Hexagonal ScWSe3 from first principles

This crystal was built from ScMoSe3 (P-6m2; itself a randomly generated crystal) by replacing Mo by W.

VASP relaxed the cell in PBE, with PBE PAW potentials (Sc_sv, Se, W_sv), a 500 eV cutoff, Gaussian smearing of 0.1 eV. A copy was also relaxed with the machine-learned potential MACE-MPA-0.

Computing times, on virtual CPUs of a shared server
Method | k-points | One run
PBE (VASP) | 11×11×5 | 56 s on 1 CPU
rSCAN (VASP) | 11×11×5 | 3.9 min on 1 CPU
MACE-MPA-0 | n/a | under 1 s on 1 CPU
One run is the wall time to compute the 5-atom cell from scratch, at fixed geometry with those k-points, plus any analysis of its bands, orbitals and charges, which differs between methods.

The density of states is a broadened average over interpolated bands, and can be 20% or more from the value at the Fermi level itself.

data_ScWSe3
_symmetry_space_group_name_H-M 'P-6m2'
_symmetry_Int_Tables_number 187
_cell_length_a 4.094
_cell_length_b 4.094
_cell_length_c 8.361
_cell_angle_alpha 90
_cell_angle_beta 90
_cell_angle_gamma 120
loop_
_atom_site_label
_atom_site_fract_x
_atom_site_fract_y
_atom_site_fract_z
Sc1 0.3333 0.6667 0.5
Se1 0.3333 0.6667 0
Se2 0 0 0.3162
W1 0 0 0

At 0 K, MACE-MPA-0 finds almost no stiffness against one strain.

Property | PBE | MACE-MPA-0
Formation energy (eV/atom) | −0.548 | −0.527
Volume per atom (Å³) | 24.27 | 25.01
Density of states at E_F (states/eV per atom) | 0.56 | n/a

It has no band gap in PBE, and the states at the Fermi level are mainly W d.